Relaxed structures: amorphous Si33Ge17S50

A learned potential made each cell by melting and quenching, and DFT then relaxed it at 0 K.

A cell of the glass, with its volume free (17 Ge, 50 S and 33 Si atoms), relaxed in r2SCAN+rVV10:
100
Lattice="13.6976 0 0 0 13.6976 0 0 0 13.6976" pbc="T T T"
Si 10.641 0.585 0.005
S 8.513 0.751 0.151
Si 3.919 3.092 0.213
S 11.668 5.656 0.422
Si 9.518 5.869 0.427
Si 4.235 11.517 0.475
S 7.312 9.543 0.704
S 11.243 2.477 0.77
Si 9.123 2.656 0.889
S 2.794 4.571 1.19
Si 11.983 12.865 1.311
S 3.084 13.129 1.313
S 10.685 9.076 1.586
Si 4.333 7.864 1.652
Si 5.472 9.91 1.843
S 5.019 2.314 1.865
S 13.546 0.234 2.3
Si 8.296 6.51 2.345
Si 8.627 8.873 2.255
Ge 5.938 6.292 2.533
S 2.446 7.648 2.57
S 8.329 2.702 2.831
Ge 4.423 4.331 2.758
S 10.99 12.16 3.06
Si 3.652 13.201 3.348
S 5.758 13.291 3.78
Ge 8.707 4.641 3.924
S 8.418 10.134 3.962
S 11.013 4.623 4.126
Si 6.302 9.742 4.124
Si 12.571 13.22 4.076
S 2.47 1.022 4.242
S 3.21 11.304 4.194
S 1.278 4.629 4.724
Ge 6.176 7.376 4.761
Ge 2.453 8.468 4.813
Si 3.421 4.661 4.935
S 12.862 7.373 4.964
Si 5.169 11.61 5.021
S 0.024 11.961 5.347
S 11.936 1.015 5.452
Si 11.427 6.006 5.629
Si 1.078 6.612 5.568
Si 4.043 6.855 5.638
S 9.866 7.574 5.893
Ge 3.179 0.884 6.401
Ge 8.316 4.029 6.356
Ge 7.809 6.416 6.427
Ge 4.016 3.149 6.64
S 8.25 13.07 6.734
S 10.877 10.594 6.789
Ge 13.033 13.406 6.961
Ge 4.729 12.776 7.08
Si 6.152 3.634 7.521
S 11.609 4.95 7.481
Si 10.604 8.69 7.645
Si 1.23 6.32 7.932
Si 4.468 7.319 7.896
Si 1.317 0.746 7.961
S 5.935 8.934 7.972
S 2.122 10.011 8.022
Si 6.714 13.673 8.101
Ge 2.335 4.148 8.17
Ge 8.861 11.434 8.245
Si 7.454 7.525 8.52
S 12.478 8.316 8.536
Ge 11.324 12.275 8.522
S 0.721 2.656 8.754
Si 12.758 6.223 8.765
Si 5.375 5.371 8.898
Si 2.523 8.089 8.895
Ge 3.366 11.753 8.865
Ge 6.918 2.084 9.283
S 9.261 8.392 9.275
S 1.822 13.203 9.641
S 4.65 1.406 9.733
S 6.995 12.422 9.921
S 3.583 4.711 10.143
S 6.927 6.204 10.142
S 12.638 11.257 10.128
S 12.318 5.335 10.735
Ge 5.07 11.533 10.739
S 2.096 7.965 10.976
Si 4.117 2.788 11.165
S 5.487 9.386 11.274
S 11.167 0.26 11.643
Si 11.659 11.905 11.872
Si 11.638 6.64 12.242
Si 3.673 8.808 12.19
S 9.773 10.85 12.264
S 9.482 7.317 12.384
S 12.503 8.557 12.354
S 2.598 2.137 12.496
S 5.517 3.55 12.521
S 5.301 12.639 12.688
S 8.525 4.225 13.229
Si 10.607 9.135 13.176
S 2.663 10.379 13.212
S 4.234 7.126 13.332
S 12.945 11.562 13.563

A cell of the glass, with its volume free (17 Ge, 50 S and 33 Si atoms), relaxed in r2SCAN+rVV10:
100
Lattice="13.7425 0 0 0 13.7425 0 0 0 13.7425" pbc="T T T"
S 9.521 1.889 0.012
Si 2.191 13.297 0.022
S 12.244 9.973 0.098
S 9.657 12.199 0.166
Si 11.736 11.961 0.632
S 0.996 7.719 0.723
Si 0.236 4.301 0.87
Ge 4.834 4.451 0.96
Si 4.36 13.558 0.992
Si 12.896 2.258 1.276
Ge 12.558 6.314 1.321
Si 4.799 11.287 1.252
Si 6.905 10.392 1.499
Ge 0.642 0.463 1.564
Ge 2.365 4.522 1.952
Ge 13.169 8.995 1.956
Si 8.658 11.884 1.978
Si 9.383 1.565 2.139
Si 1.925 6.792 2.454
Si 12.815 12.737 2.614
S 7.935 0.035 2.685
Ge 6.004 3.064 2.761
S 5.531 5.241 3.038
S 6.97 8.889 3.019
S 8.378 3.31 3.102
Ge 0.803 11.064 3.139
Ge 11.494 1.831 3.19
S 3.528 7.967 3.248
Ge 3.382 11.412 3.21
S 9.966 10.812 3.307
Ge 3.937 0.1 3.376
Ge 1.776 1.066 3.579
Si 1.987 3.347 4.004
Ge 11.761 4.186 4
S 0.596 6.916 4.166
Si 8.582 9.515 4.272
Ge 5.061 1.832 4.739
Ge 11.8 13.616 4.706
S 9.514 7.74 4.978
Si 2.357 7.804 5.036
S 0.059 3.429 5.203
S 4.161 10.737 5.226
Si 0.106 1.127 5.303
Si 8.718 3.109 5.38
S 0.579 11.045 5.374
S 3.488 3.306 5.533
Si 2.317 9.962 5.934
S 8.504 1.067 5.956
S 10.443 4.13 5.96
S 8.016 10.388 6.157
S 7.031 3.921 6.364
Si 6.572 1.796 6.627
S 3.088 6.613 6.674
Si 8.606 8.449 6.782
S 1.025 0.825 7.241
S 6.872 7.277 7.207
S 13.505 7.552 7.345
S 11.692 10.856 7.342
Si 1.823 7.757 7.974
S 2.431 9.806 8.053
S 11.173 0.599 8.172
S 9.912 8.074 8.43
Si 13.316 0.764 8.787
S 7.37 12.868 8.777
Si 6.466 1.028 8.91
Si 11.6 12.3 8.888
Si 11.062 9.724 9.03
Si 6.837 7.087 9.316
Si 13.332 7.283 9.445
Ge 7.975 2.854 9.603
S 4.454 1.186 9.694
S 13.519 12.617 9.721
S 12.139 5.571 9.777
S 5.281 5.724 9.842
S 1.655 7.044 9.971
S 13.579 2.41 10.059
Ge 9.987 1.434 10.198
S 8.484 6.095 10.236
S 6.571 8.996 10.237
S 10.234 11.339 10.196
S 12.525 9.012 10.408
Ge 8.033 0.015 10.865
Si 11.78 2.634 11.268
Si 6.822 5.293 11.29
S 4.587 11.829 11.267
Si 4.263 0.2 11.587
S 7.154 3.308 11.784
Si 12.275 4.912 11.816
S 2.217 0.698 11.97
Si 6.12 8.465 12.277
S 0.569 4.607 12.5
S 4.004 8.655 12.581
S 12.353 13.252 12.756
Si 3.819 10.752 12.974
S 6.553 6.504 13.053
S 5.451 0.918 13.246
S 11.223 6.171 13.174
S 7.478 9.812 13.244
Si 11.618 1.473 13.279
S 1.75 11.216 13.331

A cell of the glass, with its volume free (17 Ge, 50 S and 33 Si atoms), relaxed in r2SCAN+rVV10:
100
Lattice="13.7959 0 0 0 13.7959 0 0 0 13.7959" pbc="T T T"
S 10.145 5.062 0.281
S 2.371 9.057 0.287
S 11.681 1.778 0.585
S 13.364 4.914 0.725
Si 1.259 10.731 1.053
Si 11.598 3.825 1.221
S 8.77 8.4 1.289
S 3.967 3.894 1.359
Si 7.397 9.918 1.816
S 2.544 12.159 1.972
S 5.558 8.99 2.35
S 4.687 0.825 2.45
Si 12.245 1.614 2.619
S 13.655 10.383 2.593
Si 5.165 2.885 2.797
S 7.299 3.286 2.811
S 0.567 1.612 2.928
S 8.254 11.241 3.249
S 11.39 3.466 3.32
S 11.914 7.177 3.507
Si 1.175 11.781 3.58
S 11.718 13.608 3.595
Ge 9.597 6.757 3.794
Si -0.001 13.751 4.146
S 4.205 5.97 4.33
Si 5.22 13.79 4.338
Si 5.8 9.294 4.448
S 7.301 0.388 4.833
Si 7.6 2.499 4.776
Si 4.472 3.901 4.819
S 1.212 7.737 4.844
Ge 4.742 11.445 4.902
Si 7.964 9.964 4.97
Si 12.89 7.66 5.277
S 9.276 8.417 5.471
Si 2.427 11.175 5.453
Si 5.252 7.31 5.698
S 2.943 2.896 5.876
Ge 9.417 5.425 6.013
S 6.196 3.701 6.115
S 12.341 9.547 6.133
S 0.216 0.336 6.245
Ge 4.08 0.937 6.271
Si 1.868 9.057 6.415
S 11.078 1.732 6.475
Ge 9.235 2.989 6.462
S 12.943 6.035 6.745
S 8.114 11.181 6.708
Ge 7.105 5.934 6.752
Ge 2.24 13.177 6.757
Ge 5.962 11.778 7.021
Ge 12.949 2.867 7.238
Si 3.876 8.291 7.346
Si 11.026 5.869 7.718
Ge 6.034 0.332 7.814
Si 13.773 9.493 7.754
Ge 7.953 1.934 8.383
Si 4.986 10.086 8.413
S 13.689 11.522 8.481
S 10.719 7.618 8.896
S 3.68 6.878 8.96
Si 1.795 12.44 8.954
S 6.684 8.936 9.058
Ge 6.704 5.502 9.209
Ge 11.169 3.98 9.306
Si 12.729 8.145 9.446
S 2.668 2.193 9.469
Ge 6.26 3.182 9.719
Ge 13.045 1.929 9.77
Si 3.33 10.909 9.919
S 5.239 13.611 9.886
Si 9.847 1.98 9.973
Si 5.519 7.381 9.984
S 11.31 0.48 10.192
S 0.056 6.491 10.224
Ge 1.27 0.57 10.431
Si 4.486 1.748 10.391
S 8.633 5.382 10.486
S 2.02 9.269 10.515
S 12.361 9.854 10.684
Si 12.455 5.03 11.059
Si 7.691 3.735 11.51
S 13.559 3.278 11.569
S 9.247 8.566 11.752
S 5.463 8.117 11.948
S 3.845 11.532 11.911
S 9.103 2.223 11.981
S 3.719 5.032 12.005
Si 11.224 9.185 12.292
Si 2.168 10.284 12.355
S 4.478 1.589 12.555
S 0.506 11.47 13.007
Si 4.715 3.597 13.155
Si 11.958 5.875 13.217
S 6.764 4.312 13.393
Ge 4.843 6.54 13.469
Si 8.947 9.78 13.459
S 10.745 10.909 13.462
S 12.305 7.925 13.635
S 7.219 10.972 13.761

A cell of the glass, with its volume free (17 Ge, 50 S and 33 Si atoms), relaxed in r2SCAN+rVV10:
100
Lattice="13.7291 0 0 0 13.7291 0 0 0 13.7291" pbc="T T T"
S 11.894 5.261 0.054
S 8.862 7.195 0.224
Si 10.952 7.215 0.179
Si 3.345 6.219 0.691
Si 2.87 8.932 0.685
S 0.89 13.644 0.804
S 3.956 1.69 0.902
Ge 7.871 12.604 0.985
Si 6.872 10.372 1.13
Si 4.338 3.763 1.272
Ge 13.25 10.187 1.538
S 4.416 7.83 1.627
Ge 10.09 11.887 1.74
Ge 0.658 2.006 2.037
Ge 7.864 8.347 2.039
S 2.668 4.822 2.138
Si 11.731 8.388 2.106
S 1.687 9.817 2.219
S 6.112 4.05 2.417
S 10.23 2.489 2.64
Ge 13.672 12.378 2.656
Si 4.655 0.875 2.786
Ge 9.836 9.68 2.777
S 5.616 10.93 2.844
Si 6.34 12.968 2.804
Si 12.102 1.488 2.909
S 11.517 13.087 3.209
S 8.964 6.122 3.721
Si 1.262 0.398 3.854
Si 5.548 2.696 3.993
S 3.259 13.4 3.951
Ge 12.785 7.399 4.066
Ge 1.488 8.151 4.468
Si 9.617 2.689 4.718
Ge 7.957 13.328 4.655
S 13.713 3.836 4.936
Si 12.681 1.949 5.106
S 3.909 3.305 5.208
Si 10.004 4.897 5.155
Si 9.815 9.648 5.161
Ge 7.413 1.968 5.307
Si 12.28 5.393 5.34
S 5.871 6.179 5.359
Si 7.896 6.795 5.418
S 0.712 10.198 5.397
S 0.433 0.567 5.824
S 11.339 8.283 5.767
S 7.903 8.868 5.795
S 10.896 1.826 6.253
S 10.295 11.419 6.303
S 6.842 11.948 6.345
S 4.352 8.796 6.484
S 8.857 5.488 6.937
S 1.084 7.169 6.951
Ge 7.105 3.489 7.23
Si 5.018 6.903 7.216
Si 0.829 9.279 7.312
Ge 4.595 3.583 7.366
Ge 12.784 6.221 7.552
S 3.356 11.786 7.629
Si 8.647 11.806 7.59
S 3.574 5.51 7.891
Si 3.046 9.677 7.939
Si 5.41 12.134 8.039
Ge 11.369 8.212 8.253
Ge 3.392 1.73 8.541
S 9.235 13.656 8.453
S 13.094 9.721 8.733
S 6.425 7.079 8.826
S 13.719 2.697 8.926
S 8.456 10.199 8.932
Ge 5.438 0.463 9.244
S 8.114 3.086 9.19
Si 13.079 4.685 9.386
Si 6.442 10.643 9.492
Si 7.752 1.017 9.616
S 3.325 8.793 9.869
Si 5.452 8.617 9.992
S 11.155 4.736 10.348
S 3.048 2.713 10.634
Si 1.054 2.089 10.713
S 0.475 5.714 10.892
S 0.706 13.684 10.95
S 4.686 13.309 11.213
Si 6.199 11.835 11.461
S 8.34 1.102 11.683
Si 12.25 5.895 11.776
S 9.753 11.41 11.923
S 11.665 7.926 11.981
S 5.952 8.201 12.023
Si 8.136 12.809 12.343
S 0.197 2.718 12.579
Si 13.566 0.626 12.766
Si 5.534 10.133 12.93
S 11.486 0.417 13.079
S 13.019 10.891 13.088
S 4.543 4.926 13.223
S 3.433 10.549 13.177
S 1.846 7.345 13.41
Si 11.22 12.02 13.361

A cell of the glass, with its volume free (17 Ge, 50 S and 33 Si atoms), relaxed in r2SCAN+rVV10:
100
Lattice="13.528 0 0 0 13.528 0 0 0 13.528" pbc="T T T"
S 7.643 2.339 0.069
Si 9.731 2.487 0.519
S 5.344 7.206 0.619
S 7.88 9.699 0.566
Ge 10.782 6.468 1.071
S 10.629 0.564 1.2
Si 12.715 1.337 1.233
Si 0.361 10.262 1.45
Si 1.56 12.354 1.512
S 5.579 12.238 1.815
S 12.661 3.318 1.938
S 3.605 9.657 1.873
Ge 10.483 4.192 2.021
S 11.843 10.527 1.99
Si 6.92 2.619 2.08
Ge 1.281 6.241 2.144
S 4.883 2.041 2.324
Si 5.285 8.354 2.467
S 0.397 0.26 2.638
Si 7.408 9.284 2.577
Si 3.644 11.71 2.616
S 7.179 4.582 2.747
Ge 1.554 8.582 2.717
Ge 12.473 6.688 2.937
Si 5.932 0.362 3.127
S 7.919 1.087 3.186
S 8.416 7.482 3.343
Si 11.771 8.963 3.498
S 8.262 10.698 3.888
Ge 2.652 5.084 4.058
S 4.858 7.208 4.118
Si 9.606 9.034 4.395
Ge 10.088 4.364 4.515
S 1.298 3.185 4.588
Si 7.642 4.527 4.924
Si 3.903 12.183 4.939
Si 1.465 8.48 5.109
S 11.545 2.413 5.186
S 5.605 13.43 5.15
Ge 11.99 5.877 5.259
Ge 7.004 6.997 5.39
S 2.228 13.409 5.409
Si 12.842 9.301 5.495
Si 13.253 3.838 5.765
S 1.66 6.474 5.752
S 12.752 11.478 5.753
S 4.462 10.591 6.228
S 9.549 8.652 6.437
S 8.767 1.218 6.53
S 4.438 4.777 6.535
Si 1.161 11.906 6.483
Ge 6.184 3.064 6.555
Si 2.444 9.967 6.573
Ge 11.695 7.762 7.024
Si 10.679 1.998 7.1
S 0.313 2.961 7.723
Si 9.248 0.032 8.236
S 11.363 0.295 8.207
S 10.505 3.738 8.334
S 8.359 11.642 8.464
S 1.201 12.726 8.463
Si 4.644 4.717 8.58
S 2.097 9.227 8.554
S 6.715 4.214 8.831
Si 12.535 3.841 9.158
S 13.262 5.855 9.204
S 5.117 12.955 9.241
S 12.402 10.346 9.434
Si 0.963 10.859 9.421
S 3.63 3.051 9.663
S 9.942 6.733 9.739
S 3.783 6.266 9.779
S 8.321 1.007 9.889
Si 7.143 12.759 9.851
Si 11.943 6.728 10.649
Ge 5.895 2.666 10.671
S 7.061 8.593 11.038
Si 12.236 9.004 11.116
Si 3.646 4.648 11.181
Si 9.027 7.764 11.32
Si 4.822 12.445 11.321
Ge 12.588 3.266 11.608
S 3.883 10.569 11.65
Si 1.809 11.141 11.566
S 12.353 13.018 11.715
S 10.35 2.478 11.95
S 6.865 12.148 11.859
S 10.318 9.368 12.013
S 5.413 4.346 12.243
S 1.953 7.755 12.274
Ge 10.175 13.481 12.293
S 3.952 0.532 12.404
S 1.953 4.302 12.41
Si 13.454 1.129 12.532
Ge 12.237 5.544 12.741
Ge 0.511 9.471 12.689
S 8.395 6.384 12.847
Ge 1.872 13.226 12.764
Si 7.024 7.987 13.116
Si 1.014 6.107 13.257

A cell of the glass, with its volume free (17 Ge, 50 S and 33 Si atoms), relaxed in r2SCAN+rVV10:
100
Lattice="13.8832 0 0 0 13.8832 0 0 0 13.8832" pbc="T T T"
S 3.226 0.098 0.064
S 4.888 11.219 0.266
Si 10.574 3.719 0.633
Ge 0.081 6.83 0.6
S 6.89 0.275 0.707
S 10.148 5.839 0.654
S 13.464 1.303 0.94
Si 12.875 3.383 1.04
S 1.392 10.917 1.039
Ge 3.214 5.087 1.178
S 11.056 9.079 1.154
S 5.251 8.042 1.291
Si 5.508 5.883 1.428
Si 11.698 7.07 1.529
Ge 11.804 0.449 2.2
Ge 1.848 6.886 2.232
Ge 10.201 2.317 2.519
S 9.269 11.575 2.519
S 5.007 2.518 2.926
S 6.983 5.408 3.014
Si 10.478 9.851 3.041
Si 3.277 3.782 3.146
S 2.128 0.497 3.446
Si 13.464 3.513 3.386
S 5.875 10.451 3.521
S 11.828 6.655 3.594
S 8.573 1.287 3.742
Ge 0.096 5.832 3.731
Si 7.951 10.609 3.892
S 8.914 8.717 3.993
Si 5.76 4.092 4.134
Ge 1.598 2.56 4.26
S 12.119 10.335 4.285
Ge 2.747 7.649 4.544
Ge 12.551 13.723 4.512
Si 12.04 2.223 4.723
S 3.95 5.149 4.737
Si 0.992 13.32 4.862
S 1.725 11.317 5.14
Si 9.722 2.202 5.277
Si 5.78 11.448 5.406
Ge 10.925 12.075 5.376
S 4.719 13.269 5.371
S 9.431 4.315 5.492
S 0.925 6.723 5.618
S 7.858 11.7 5.739
S 6.283 3.015 5.888
Si 3.331 12.01 6.412
Si 1.208 2.605 6.708
Ge 12.875 3.658 6.676
Ge 10.79 8.229 6.8
S 4.608 10.354 6.834
Si 7.809 4.118 6.853
Si 1.187 0.276 7.06
S 7.033 6.026 7.32
Ge 9.599 1.453 7.622
S 8.453 8.91 7.682
Si 11.435 11.917 7.799
Ge 12.902 13.696 7.848
S 2.66 3.61 7.96
Si 11.895 1.942 8.113
S 10.593 6.263 8.142
S 2.623 12.99 8.157
Si 8.636 6.862 8.475
S 8.253 3.011 8.595
Si 11.612 9.713 8.65
Ge 9.624 13.153 8.841
S 7.662 11.977 9.098
S 13.606 9.134 9.351
Si 8.416 10.061 9.549
S 0.162 5.454 9.554
Si 1.673 3.937 9.84
Si 12.445 2.165 10.355
S 10.359 10.005 10.415
S 8.256 6.704 10.542
S 0.708 2.15 10.631
Si 10 0.011 11.132
S 11.319 3.851 11.105
S 3.217 4.546 11.116
Si 7.379 8.59 11.088
Si 12.924 5.238 11.382
Si 13.144 8.637 11.36
S 5.288 8.34 11.492
S 12.048 0.406 11.559
S 8.672 1.635 11.648
S 5.842 13.456 11.607
S 11.763 7.076 11.664
S 2.198 11.396 11.793
S 12.694 10.452 12.433
S 1.078 8.161 12.514
S 9.234 12.459 12.531
Si 7.667 0.032 12.604
Si 0.841 10.299 12.97
Ge 2.549 3.501 13.149
S 8.041 8.846 13.104
Si 6.23 7.724 13.331
Ge 0.325 4.661 13.355
S 6.516 5.607 13.434
Si 5.214 13.267 13.623
Si 2.92 11.882 13.756
